Relaxed structures from a DFT study of an interstitial O2 molecule in amorphous In-Ga oxide (In:Ga = 3:1)

They can include metastable forms and reference structures, such as a clean host or a free molecule. Learned potentials proposed many of the starting structures, and made any amorphous part.

A periodic cell (Ga18In54O110, charge -2), relaxed in HSE06:
182
Lattice="13.2629 0 0 0 13.2629 0 0 0 13.2629" pbc="T T T"
Ga 2.059 3.401 0.034
O 8.814 6.029 0.11
O 4.259 10.114 0.143
O 9.011 1.296 0.186
O 1.496 1.379 0.2
O 5.102 7.562 0.345
O 10.656 8.82 0.47
Ga 7.249 1.322 0.727
O 6.09 2.773 0.75
O 4.108 12.835 0.842
O 12.255 11.742 0.88
O 0.629 4.245 0.962
In 7.354 4.849 1.019
O 7.748 9.047 0.967
In 11.91 5.045 1.097
O 0.918 9.28 1.141
O 9.43 11.417 1.087
In 2.493 10.774 1.162
In 10.288 2.287 1.43
In 3.955 6.209 1.457
In 9.23 7.579 1.538
O 1.954 6.778 1.565
In 5.642 9.207 1.57
O 6.298 11.292 1.636
O 2.904 2.915 1.734
In 11.209 10.252 1.94
O 5.6 5.134 2.037
O 8.628 3.553 2.204
O 10.722 6.249 2.25
In 1.82 1.197 2.348
O 1.456 12.198 2.348
O 7.042 0.73 2.436
In 4.816 3.26 2.429
O 11.617 3.44 2.354
In 8.112 10.682 2.609
In 5.265 12.867 2.671
In 1.396 4.685 2.822
O 7.979 6.375 2.817
In 0.57 7.913 2.792
O 4.606 7.721 3.03
O 9.663 9.227 3.036
O 3.503 10.376 3.037
O 13.181 0.888 3.19
Ga 13.027 12.328 3.169
O 10.067 1.359 3.318
O 3.357 4.981 3.438
O 11.294 11.838 3.362
O 3.491 0.472 3.465
O 12.429 9.277 3.541
In 9.591 5.121 3.565
O 0.04 6.067 3.601
O 6.678 9.298 3.569
In 7.93 2.162 3.814
In 6.489 7.141 3.969
O 5.72 2.517 4.137
O 0.947 3.165 4.121
Ga 3.531 8.802 4.099
Ga 10.001 12.946 4.129
In 12.154 2.434 4.19
In 2.64 11.948 4.177
O 8.547 11.867 4.229
O 1.734 8.598 4.373
O 5.664 11.945 4.487
In 10.705 8.901 4.8
O 0.542 11.609 4.822
O 8.36 3.956 4.948
O 11.061 4.193 4.872
O 5.78 5.439 5.048
Ga 3.941 5.306 5.127
O 10.126 6.842 5.072
Ga 6.018 10.21 5.055
Ga 0.287 9.714 5.302
O 8.37 1.025 5.485
In 12.224 5.896 5.475
O 4.486 9.33 5.579
O 10.958 0.104 5.666
In 4.732 2.01 5.892
O 3.498 6.919 5.869
O 12.798 7.858 5.908
In 7.113 12.697 5.9
O 2.697 1.473 6.011
O 6.931 7.684 5.97
Ga 6.999 4.557 6.078
O 11.901 10.29 6.112
O 3.011 11.878 6.136
In 1.421 3.157 6.153
O 12.639 2.425 6.302
O 3.609 3.929 6.316
In 1.539 7.387 6.523
O 9.495 9.265 6.497
In 9.925 4.021 6.634
O 0.921 5.266 6.579
O 6.939 10.664 6.555
In 8.843 7.231 6.731
In 12.379 12.264 6.734
O 1.452 9.478 6.833
O 5.516 0.403 6.881
Ga 9.689 0.625 6.993
In 5.135 7.691 7.048
Ga 2.489 0.084 7.109
O 6.264 3.236 7.13
O 8.265 5.249 7.249
O 11.236 5.452 7.34
O 8.609 12.463 7.463
In 3.104 10.42 7.592
Ga 8.529 10.54 7.572
O 0.702 0.109 7.714
O 9.369 2.357 7.688
In 11.419 9.391 7.984
O 11.197 0.266 8.227
O 5.381 6.013 8.235
In 12.611 1.893 8.291
O 1.181 3.091 8.338
In 4.562 4.05 8.275
O 4.678 9.316 8.297
Ga 1.233 5.098 8.517
O 1.89 6.914 8.526
O 9.972 7.571 8.495
O 12.576 11.164 8.632
O 3.151 12.442 8.614
O 3.956 2.01 8.686
O 7.543 9.171 8.847
In 5.058 0.197 8.922
In 7.675 2.901 8.873
Ga 11.521 6.374 8.929
O 9.901 10.527 8.893
O 12.505 7.993 9.038
O 6.342 11.828 9.345
O 12.913 5.139 9.416
Ga 6.005 10.028 9.408
In 1.006 12.187 9.521
O 2.893 4.595 9.646
O 1.98 10.241 9.605
Ga 8.742 8.107 9.772
O 6.715 1.298 9.853
O 5.978 3.82 9.879
In 10.954 12.073 9.86
In 2.439 2.514 10.039
In 1.134 8.244 9.95
In 6.127 5.868 10.236
O 12.172 2.151 10.287
O 9.191 3.489 10.251
O 8.02 6.489 10.292
O 1.722 0.648 10.655
In 7.616 12.902 10.738
O 10.978 6.216 10.755
O 9.627 0.191 10.906
O 4.41 6.68 10.973
O 5.2 9.548 10.999
O 12.795 12.54 11.027
In 3.264 10.579 11.248
In 10.357 2.183 11.313
Ga 2.965 5.579 11.251
O 1.305 6.398 11.295
O 9.476 8.637 11.315
O 4.33 12.372 11.274
In 12.821 4.91 11.454
In 9.257 5.209 11.515
O 1.062 3.352 11.639
In 5.788 2.59 11.716
O 13.138 8.986 11.655
O 3.752 2.264 11.796
O 2.648 8.598 11.789
O 10.742 11.1 11.839
In 0.055 1.287 11.865
In 11.33 7.946 11.944
Ga 4.475 8.198 12.034
O 7.44 11.252 11.962
O 7.447 3.974 12.117
O 6.33 4.953 12.287
In 3.056 0.334 12.43
In 13.001 10.935 12.416
O 6.507 0.581 12.456
O 11.054 4.047 12.506
O 1.823 11.525 12.529
In 8.949 10.051 12.718
In 5.636 11.801 12.913
O 11.517 1.277 12.978
O 3.201 4.907 12.959
O 12.556 6.531 13.021
In 1.152 7.661 13.038
In 10.466 12.746 13.124
